Relaxed structures from a DFT study of CH2CO adsorbed on Si-terminated IrSi(011) (axes b < a < c)

They can include metastable forms and reference structures, such as a clean host or a free molecule. Learned potentials proposed many of the starting structures, and made any amorphous part.

A slab (C2H2Ir48OSi48), relaxed in rev-vdW-DF2 with the first 48 atoms held:
101
Lattice="13.176 0 0 -5.5698 11.9409 0 0 0 25" pbc="T T F"
Si 6.923 2.416 6
Si -0.296 2.818 6
Si 2.237 5.401 6
Si 8.194 5.803 6
Si -2.449 8.386 6
Si 3.507 8.788 6
Si 6.04 11.371 6
Si -1.179 11.774 6
Ir 0.398 0.6 6.788
Ir 4.62 2.107 6.788
Ir 8.888 3.585 6.788
Ir -0.066 5.092 6.788
Ir 4.201 6.571 6.788
Ir 8.423 8.078 6.788
Ir -0.485 9.556 6.788
Ir 3.737 11.063 6.788
Ir 6.696 0.194 7.05
Ir 10.963 1.672 7.05
Ir 2.009 3.179 7.05
Ir 6.277 4.657 7.05
Ir -2.677 6.164 7.05
Ir 1.59 7.643 7.05
Ir 5.812 9.15 7.05
Ir -3.096 10.628 7.05
Si 2.703 0.961 7.837
Si 8.66 1.364 7.837
Si 11.193 3.947 7.837
Si 3.973 4.349 7.837
Si 6.506 6.932 7.837
Si -0.713 7.334 7.837
Si 1.82 9.917 7.837
Si 7.777 10.319 7.837
Si 12.434 0.724 8.916
Si 5.215 1.126 8.916
Si 7.747 3.709 8.916
Si 0.528 4.111 8.916
Si 3.061 6.694 8.916
Si 9.018 7.096 8.916
Si -1.625 9.68 8.916
Si 4.331 10.082 8.916
Ir 10.131 0.415 9.704
Ir 1.222 1.894 9.704
Ir 5.444 3.401 9.704
Ir 9.712 4.879 9.704
Ir 0.758 6.386 9.704
Ir 5.025 7.864 9.704
Ir -3.929 9.371 9.704
Ir 0.339 10.849 9.704
Ir 7.524 1.505 9.909
Ir -1.378 2.97 9.909
Ir 2.837 4.486 9.912
Ir 7.106 5.941 9.904
Ir -1.85 7.474 9.905
Ir 2.428 8.946 9.915
Ir 6.64 10.464 9.946
Ir -2.257 11.928 9.913
Si 3.511 2.273 10.746
Si 9.508 2.643 10.746
Si -1.17 5.251 10.73
Si 4.825 5.626 10.747
Si 7.323 8.239 10.677
Si 0.126 8.622 10.737
Si 2.624 11.231 10.726
Si -4.516 11.591 10.724
Si 0.11 2.146 11.882
Si 6.131 2.485 11.889
Si 8.58 5.084 11.875
Si 1.446 5.462 11.881
Si 3.921 8.061 11.897
Si -3.259 8.473 11.889
Si -0.794 11.086 11.886
Si 5.228 11.464 11.855
Ir -2.547 6.244 12.539
Ir 6.84 0.267 12.576
Ir 10.983 1.838 12.596
Ir 2.153 3.256 12.605
Ir 6.279 4.809 12.607
Ir 1.599 7.806 12.574
Ir 5.924 9.245 12.598
Ir -3.094 10.78 12.632
Ir 7.966 7.286 12.68
Ir 7.476 11.808 12.716
Ir 4.187 1.331 12.797
Ir 8.375 2.859 12.811
Ir -0.503 4.327 12.801
Ir 3.677 5.842 12.78
Ir -1.012 8.836 12.8
Ir 3.3 10.286 12.777
Si 9.091 0.622 13.412
Si 1.834 1.028 13.413
Si 4.409 3.604 13.425
Si 10.346 4.035 13.411
Si -0.288 6.605 13.4
Si 0.968 9.995 13.403
Si 8.214 9.568 13.516
Si 5.676 6.957 13.578
C 6.149 9.03 14.597
O 7.313 9.402 15.092
H 4.292 8.143 15.225
C 5.38 8.018 15.28
H 5.752 7.672 16.252

A slab (C2H2Ir48OSi48), relaxed in rev-vdW-DF2 with the first 48 atoms held:
101
Lattice="13.176 0 0 -5.5698 11.9409 0 0 0 25" pbc="T T F"
Si 6.923 2.416 6
Si -0.296 2.818 6
Si 2.237 5.401 6
Si 8.194 5.803 6
Si -2.449 8.386 6
Si 3.507 8.788 6
Si 6.04 11.371 6
Si -1.179 11.774 6
Ir 0.398 0.6 6.788
Ir 4.62 2.107 6.788
Ir 8.888 3.585 6.788
Ir -0.066 5.092 6.788
Ir 4.201 6.571 6.788
Ir 8.423 8.078 6.788
Ir -0.485 9.556 6.788
Ir 3.737 11.063 6.788
Ir 6.696 0.194 7.05
Ir 10.963 1.672 7.05
Ir 2.009 3.179 7.05
Ir 6.277 4.657 7.05
Ir -2.677 6.164 7.05
Ir 1.59 7.643 7.05
Ir 5.812 9.15 7.05
Ir -3.096 10.628 7.05
Si 2.703 0.961 7.837
Si 8.66 1.364 7.837
Si 11.193 3.947 7.837
Si 3.973 4.349 7.837
Si 6.506 6.932 7.837
Si -0.713 7.334 7.837
Si 1.82 9.917 7.837
Si 7.777 10.319 7.837
Si 12.434 0.724 8.916
Si 5.215 1.126 8.916
Si 7.747 3.709 8.916
Si 0.528 4.111 8.916
Si 3.061 6.694 8.916
Si 9.018 7.096 8.916
Si -1.625 9.68 8.916
Si 4.331 10.082 8.916
Ir 10.131 0.415 9.704
Ir 1.222 1.894 9.704
Ir 5.444 3.401 9.704
Ir 9.712 4.879 9.704
Ir 0.758 6.386 9.704
Ir 5.025 7.864 9.704
Ir -3.929 9.371 9.704
Ir 0.339 10.849 9.704
Ir 7.523 1.504 9.912
Ir -1.376 2.977 9.91
Ir 2.828 4.479 9.911
Ir -1.853 7.471 9.91
Ir 2.428 8.944 9.905
Ir 6.634 10.461 9.909
Ir -2.262 11.931 9.914
Ir 7.118 5.962 9.954
Si 3.502 2.27 10.746
Si 9.509 2.647 10.729
Si -1.183 5.257 10.746
Si 4.817 5.646 10.683
Si 7.287 8.272 10.716
Si 0.125 8.623 10.732
Si 2.633 11.222 10.733
Si -4.554 11.605 10.747
Si 0.097 2.124 11.886
Si 6.1 2.48 11.889
Si 8.617 5.105 11.857
Si 1.42 5.451 11.875
Si 3.929 8.089 11.893
Si -3.235 8.463 11.883
Si -0.792 11.079 11.881
Si 5.253 11.43 11.884
Ir 1.603 7.799 12.545
Ir 6.841 0.269 12.564
Ir 10.966 1.833 12.58
Ir 2.146 3.244 12.6
Ir 6.308 4.798 12.618
Ir -2.535 6.249 12.601
Ir 5.946 9.215 12.608
Ir -3.091 10.791 12.602
Ir 3.676 5.836 12.68
Ir 7.976 7.286 12.702
Ir 4.185 1.33 12.79
Ir 8.368 2.863 12.783
Ir -0.504 4.318 12.807
Ir -0.999 8.838 12.802
Ir 3.307 10.28 12.795
Ir 7.482 11.82 12.8
Si 9.088 0.623 13.404
Si 1.844 1.04 13.426
Si 10.34 4.025 13.414
Si -0.277 6.604 13.411
Si 8.198 9.557 13.408
Si 0.977 9.995 13.399
Si 4.348 3.604 13.512
Si 5.62 7.023 13.599
C 5.99 4.873 14.605
O 5.07 4.045 15.081
C 6.229 6.113 15.32
H 7.278 6.437 15.364
H 5.687 6.229 16.267

A slab (C2H2Ir48OSi48), relaxed in rev-vdW-DF2 with the first 48 atoms held:
101
Lattice="13.176 0 0 -5.5698 11.9409 0 0 0 25" pbc="T T F"
Si 6.923 2.416 6
Si -0.296 2.818 6
Si 2.237 5.401 6
Si 8.194 5.803 6
Si -2.449 8.386 6
Si 3.507 8.788 6
Si 6.04 11.371 6
Si -1.179 11.774 6
Ir 0.398 0.6 6.788
Ir 4.62 2.107 6.788
Ir 8.888 3.585 6.788
Ir -0.066 5.092 6.788
Ir 4.201 6.571 6.788
Ir 8.423 8.078 6.788
Ir -0.485 9.556 6.788
Ir 3.737 11.063 6.788
Ir 6.696 0.194 7.05
Ir 10.963 1.672 7.05
Ir 2.009 3.179 7.05
Ir 6.277 4.657 7.05
Ir -2.677 6.164 7.05
Ir 1.59 7.643 7.05
Ir 5.812 9.15 7.05
Ir -3.096 10.628 7.05
Si 2.703 0.961 7.837
Si 8.66 1.364 7.837
Si 11.193 3.947 7.837
Si 3.973 4.349 7.837
Si 6.506 6.932 7.837
Si -0.713 7.334 7.837
Si 1.82 9.917 7.837
Si 7.777 10.319 7.837
Si 12.434 0.724 8.916
Si 5.215 1.126 8.916
Si 7.747 3.709 8.916
Si 0.528 4.111 8.916
Si 3.061 6.694 8.916
Si 9.018 7.096 8.916
Si -1.625 9.68 8.916
Si 4.331 10.082 8.916
Ir 10.131 0.415 9.704
Ir 1.222 1.894 9.704
Ir 5.444 3.401 9.704
Ir 9.712 4.879 9.704
Ir 0.758 6.386 9.704
Ir 5.025 7.864 9.704
Ir -3.929 9.371 9.704
Ir 0.339 10.849 9.704
Ir 7.526 1.496 9.908
Ir -1.376 2.982 9.917
Ir 2.834 4.485 9.909
Ir 7.114 5.958 9.911
Ir -1.846 7.479 9.913
Ir 2.43 8.957 9.916
Ir -2.257 11.93 9.913
Ir 6.642 10.459 9.954
Si 3.515 2.273 10.745
Si 9.498 2.655 10.748
Si -1.177 5.262 10.745
Si 4.831 5.632 10.726
Si 7.322 8.241 10.723
Si 0.133 8.626 10.744
Si -4.536 11.609 10.738
Si 2.65 11.205 10.796
Si 0.115 2.158 11.884
Si 6.145 2.504 11.881
Si 8.594 5.154 11.883
Si 1.441 5.483 11.872
Si 3.92 8.118 11.86
Si -3.234 8.486 11.884
Si -0.755 11.098 11.888
Si 5.242 11.491 11.875
Ir 6.875 0.287 12.577
Ir 10.984 1.875 12.605
Ir 2.17 3.276 12.596
Ir 6.288 4.837 12.61
Ir -2.526 6.285 12.585
Ir 1.621 7.827 12.567
Ir -3.062 10.81 12.602
Ir 3.68 5.862 12.736
Ir 5.904 9.299 12.668
Ir 4.21 1.345 12.799
Ir 8.376 2.915 12.817
Ir -0.488 4.35 12.811
Ir 7.956 7.333 12.787
Ir -0.982 8.86 12.817
Ir 7.497 11.842 12.779
Ir 3.334 10.337 13.097
Si 9.084 0.722 13.414
Si 1.863 1.062 13.405
Si 4.417 3.634 13.419
Si 10.355 4.077 13.415
Si -0.265 6.628 13.427
Si 8.242 9.596 13.419
Si 5.661 6.976 13.524
Si 0.999 10.01 13.451
C 5.138 9.06 14.521
O 5.152 7.813 14.993
C 4.367 10.062 15.152
H 4.85 11.035 15.268
H 3.75 9.746 16.001

A slab (C2H2Ir48OSi48), relaxed in rev-vdW-DF2 with the first 48 atoms held:
101
Lattice="13.176 0 0 -5.5698 11.9409 0 0 0 25" pbc="T T F"
Si 6.923 2.416 6
Si -0.296 2.818 6
Si 2.237 5.401 6
Si 8.194 5.803 6
Si -2.449 8.386 6
Si 3.507 8.788 6
Si 6.04 11.371 6
Si -1.179 11.774 6
Ir 0.398 0.6 6.788
Ir 4.62 2.107 6.788
Ir 8.888 3.585 6.788
Ir -0.066 5.092 6.788
Ir 4.201 6.571 6.788
Ir 8.423 8.078 6.788
Ir -0.485 9.556 6.788
Ir 3.737 11.063 6.788
Ir 6.696 0.194 7.05
Ir 10.963 1.672 7.05
Ir 2.009 3.179 7.05
Ir 6.277 4.657 7.05
Ir -2.677 6.164 7.05
Ir 1.59 7.643 7.05
Ir 5.812 9.15 7.05
Ir -3.096 10.628 7.05
Si 2.703 0.961 7.837
Si 8.66 1.364 7.837
Si 11.193 3.947 7.837
Si 3.973 4.349 7.837
Si 6.506 6.932 7.837
Si -0.713 7.334 7.837
Si 1.82 9.917 7.837
Si 7.777 10.319 7.837
Si 12.434 0.724 8.916
Si 5.215 1.126 8.916
Si 7.747 3.709 8.916
Si 0.528 4.111 8.916
Si 3.061 6.694 8.916
Si 9.018 7.096 8.916
Si -1.625 9.68 8.916
Si 4.331 10.082 8.916
Ir 10.131 0.415 9.704
Ir 1.222 1.894 9.704
Ir 5.444 3.401 9.704
Ir 9.712 4.879 9.704
Ir 0.758 6.386 9.704
Ir 5.025 7.864 9.704
Ir -3.929 9.371 9.704
Ir 0.339 10.849 9.704
Ir 7.519 1.5 9.908
Ir -1.376 2.969 9.905
Ir 2.834 4.484 9.904
Ir 7.109 5.96 9.912
Ir -1.855 7.467 9.91
Ir 2.424 8.939 9.908
Ir -2.235 11.937 9.877
Ir 6.654 10.495 9.98
Si -4.5 11.618 10.628
Si 3.509 2.27 10.733
Si 9.497 2.652 10.728
Si -1.175 5.246 10.724
Si 4.816 5.626 10.737
Si 0.129 8.614 10.721
Si 2.606 11.222 10.724
Si 7.319 8.222 10.755
Si 0.099 2.052 11.909
Si 6.109 2.461 11.883
Si 8.563 5.093 11.886
Si 1.426 5.421 11.878
Si 3.866 8.046 11.884
Si -3.286 8.402 11.9
Si -0.808 11.043 11.864
Si 5.136 11.364 11.861
Ir -3.148 10.752 12.409
Ir 10.933 1.783 12.54
Ir 5.913 9.145 12.534
Ir 6.809 0.24 12.571
Ir 2.136 3.201 12.558
Ir 6.262 4.795 12.581
Ir -2.545 6.2 12.567
Ir 1.562 7.766 12.566
Ir 7.359 11.671 12.665
Ir 4.17 1.28 12.772
Ir 8.345 2.838 12.784
Ir -0.514 4.261 12.77
Ir 3.65 5.804 12.782
Ir 7.98 7.285 12.835
Ir -1.041 8.8 12.76
Ir 3.252 10.241 12.779
Si 9.048 0.594 13.413
Si 4.375 3.564 13.41
Si 10.331 3.981 13.386
Si -0.302 6.551 13.4
Si 5.619 6.976 13.429
Si 0.92 9.964 13.411
Si 1.884 0.947 13.502
Si 8.183 9.554 13.533
C -5.356 11.646 14.636
O 8.043 10.431 15.112
C 0.868 0.831 15.245
H 0.31 1.774 15.205
H 1.41 0.655 16.182

A slab (C2H2Ir48OSi48), relaxed in rev-vdW-DF2 with the first 48 atoms held:
101
Lattice="13.176 0 0 -5.5698 11.9409 0 0 0 25" pbc="T T F"
Si 6.923 2.416 6
Si -0.296 2.818 6
Si 2.237 5.401 6
Si 8.194 5.803 6
Si -2.449 8.386 6
Si 3.507 8.788 6
Si 6.04 11.371 6
Si -1.179 11.774 6
Ir 0.398 0.6 6.788
Ir 4.62 2.107 6.788
Ir 8.888 3.585 6.788
Ir -0.066 5.092 6.788
Ir 4.201 6.571 6.788
Ir 8.423 8.078 6.788
Ir -0.485 9.556 6.788
Ir 3.737 11.063 6.788
Ir 6.696 0.194 7.05
Ir 10.963 1.672 7.05
Ir 2.009 3.179 7.05
Ir 6.277 4.657 7.05
Ir -2.677 6.164 7.05
Ir 1.59 7.643 7.05
Ir 5.812 9.15 7.05
Ir -3.096 10.628 7.05
Si 2.703 0.961 7.837
Si 8.66 1.364 7.837
Si 11.193 3.947 7.837
Si 3.973 4.349 7.837
Si 6.506 6.932 7.837
Si -0.713 7.334 7.837
Si 1.82 9.917 7.837
Si 7.777 10.319 7.837
Si 12.434 0.724 8.916
Si 5.215 1.126 8.916
Si 7.747 3.709 8.916
Si 0.528 4.111 8.916
Si 3.061 6.694 8.916
Si 9.018 7.096 8.916
Si -1.625 9.68 8.916
Si 4.331 10.082 8.916
Ir 10.131 0.415 9.704
Ir 1.222 1.894 9.704
Ir 5.444 3.401 9.704
Ir 9.712 4.879 9.704
Ir 0.758 6.386 9.704
Ir 5.025 7.864 9.704
Ir -3.929 9.371 9.704
Ir 0.339 10.849 9.704
Ir 7.531 1.511 9.917
Ir -1.384 2.975 9.908
Ir 2.834 4.488 9.911
Ir -1.844 7.476 9.917
Ir 2.43 8.951 9.913
Ir 6.638 10.461 9.913
Ir -2.262 11.927 9.909
Ir 7.113 5.962 9.954
Si 3.503 2.281 10.726
Si -1.167 5.253 10.748
Si 4.815 5.641 10.723
Si 7.31 8.26 10.738
Si 0.138 8.62 10.745
Si 2.633 11.23 10.744
Si -4.554 11.609 10.745
Si 9.476 2.661 10.796
Si 0.114 2.15 11.88
Si 6.142 2.507 11.86
Si 8.64 5.131 11.875
Si 1.48 5.49 11.883
Si 3.929 8.119 11.884
Si -3.221 8.48 11.884
Si -0.768 11.087 11.872
Si 5.249 11.47 11.888
Ir 6.85 0.3 12.568
Ir 10.972 1.873 12.576
Ir 2.168 3.266 12.611
Ir -2.502 6.269 12.605
Ir 1.636 7.831 12.586
Ir 5.964 9.258 12.602
Ir -3.076 10.815 12.597
Ir 4.199 1.336 12.736
Ir 6.374 4.804 12.669
Ir -0.457 4.345 12.818
Ir 3.725 5.832 12.787
Ir 8.004 7.323 12.78
Ir -0.979 8.86 12.812
Ir 3.317 10.319 12.817
Ir 7.487 11.847 12.799
Ir 8.401 2.913 13.096
Si 1.868 1.062 13.42
Si 10.432 4.06 13.414
Si -0.241 6.63 13.415
Si 5.654 7.048 13.419
Si 8.223 9.601 13.405
Si 0.991 10.026 13.427
Si 9.092 0.659 13.451
Si 4.371 3.601 13.524
C 6.48 4.008 14.522
O 5.346 3.493 14.993
C 7.715 3.73 15.152
H 8.393 4.578 15.271
H 7.688 3.037 16
